Relaxed surfaces of EuHfF7 (P21)

Miller indices refer to the conventional cell with roughly a = 6.1 Å, b = 5.7 Å, c = 8.3 Å, beta = 102.2°. A slab's termination, or an adsorbate's site, needn't be the most stable one. Unless it was free, the lattice is the bulk crystal's, which may come from another functional.

A (001) slab (4 Eu, 28 F and 4 Hf atoms, net moment 24 μB), relaxed in r2SCAN:
36
Lattice="5.7759 0 0 0 6.1522 0 0 0 31.9823" pbc="T T F"
F 2.819 2.41 7.675
F 4.452 0.943 9.509
F 1.556 0.813 9.614
Hf 2.936 2.309 9.565
F 4.367 3.762 9.661
F 1.568 3.809 9.815
Eu 5.765 5.419 10.495
F 3.012 2.137 11.624
F 3.931 5.734 11.737
F 1.016 0.226 12.178
F 0.113 3.824 12.194
Eu 2.894 0.615 13.41
F 4.427 2.297 14.03
F 1.402 2.227 14.118
Hf 0.067 3.719 14.205
F 1.656 4.949 14.286
F 4.554 5.25 14.26
F 2.906 0.734 15.797
F 0.018 3.592 16.185
F 1.666 5.228 17.722
F 4.544 5.529 17.697
Hf 2.955 0.606 17.778
F 4.29 2.098 17.864
F 1.539 2.028 17.952
Eu 0.006 3.71 18.572
F 3.001 0.501 19.788
F 3.904 4.099 19.804
F 1.043 4.744 20.245
F 0.124 2.189 20.359
Eu 2.877 5.059 21.487
F 4.456 0.517 22.167
F 1.48 0.563 22.322
Hf 0.048 2.016 22.418
F 4.444 3.512 22.369
F 1.564 3.383 22.474
F 5.707 1.916 24.307

A (110) slab (6 Eu, 42 F and 6 Hf atoms, net moment 36 μB), relaxed in r2SCAN with the first 21 atoms held:
54
Lattice="8.2988 0 0 1.3542 8.3293 0 0 0 28.2992" pbc="T T F"
F 2.885 5.514 11.892
F 0.154 0.534 11.983
F 6.699 4.934 12.246
F 5.821 0.8 12.438
Eu 1.35 1.333 13.717
F 8.145 2.965 13.652
F 9.024 5.613 13.721
F 2.477 3.409 13.935
Hf 2.705 5.398 13.891
F 2.954 7.383 13.897
F 4.679 5.147 14.052
F 3.62 0.85 14.179
Hf 5.594 0.68 14.424
Eu 6.948 4.667 14.517
F 6.768 7.006 14.464
F 7.573 0.502 14.632
F 5.726 2.671 14.659
F 2.572 5.556 15.89
F 1.531 1.19 16.053
F 8.453 4.539 16.145
F 5.345 0.61 16.408
F 2.736 1.075 7.738
F 7.295 5.087 8.344
F 2.785 3.457 9.322
F 9.432 7.343 9.342
F 0.645 1.616 9.528
Hf 2.66 1.436 9.616
Eu 2.639 5.752 9.722
F 4.674 1.234 9.765
F 4.927 5.231 9.865
F 3.764 7.772 9.961
Hf 6.915 5.037 10.226
F 6.718 3.024 10.292
Eu 6.931 0.704 10.407
F 8.926 4.898 10.498
F 7.05 7.034 10.491
F 2.522 1.723 11.638
F 5.868 4.806 16.594
Eu 1.372 5.329 17.838
F 8.257 7.023 17.841
F 7.687 1.246 17.923
F 2.554 7.374 17.963
Hf 1.384 1.046 18.136
F 1.57 3.063 18.114
F 3.384 0.915 18.299
F 3.606 4.875 18.414
F 5.497 2.728 18.531
Eu 5.627 0.399 18.627
F 5.74 6.756 18.644
Hf 5.621 4.741 18.677
F 7.651 4.648 18.834
F 1.156 0.979 20.019
F 6.01 0.222 20.576
F 5.416 4.695 20.558
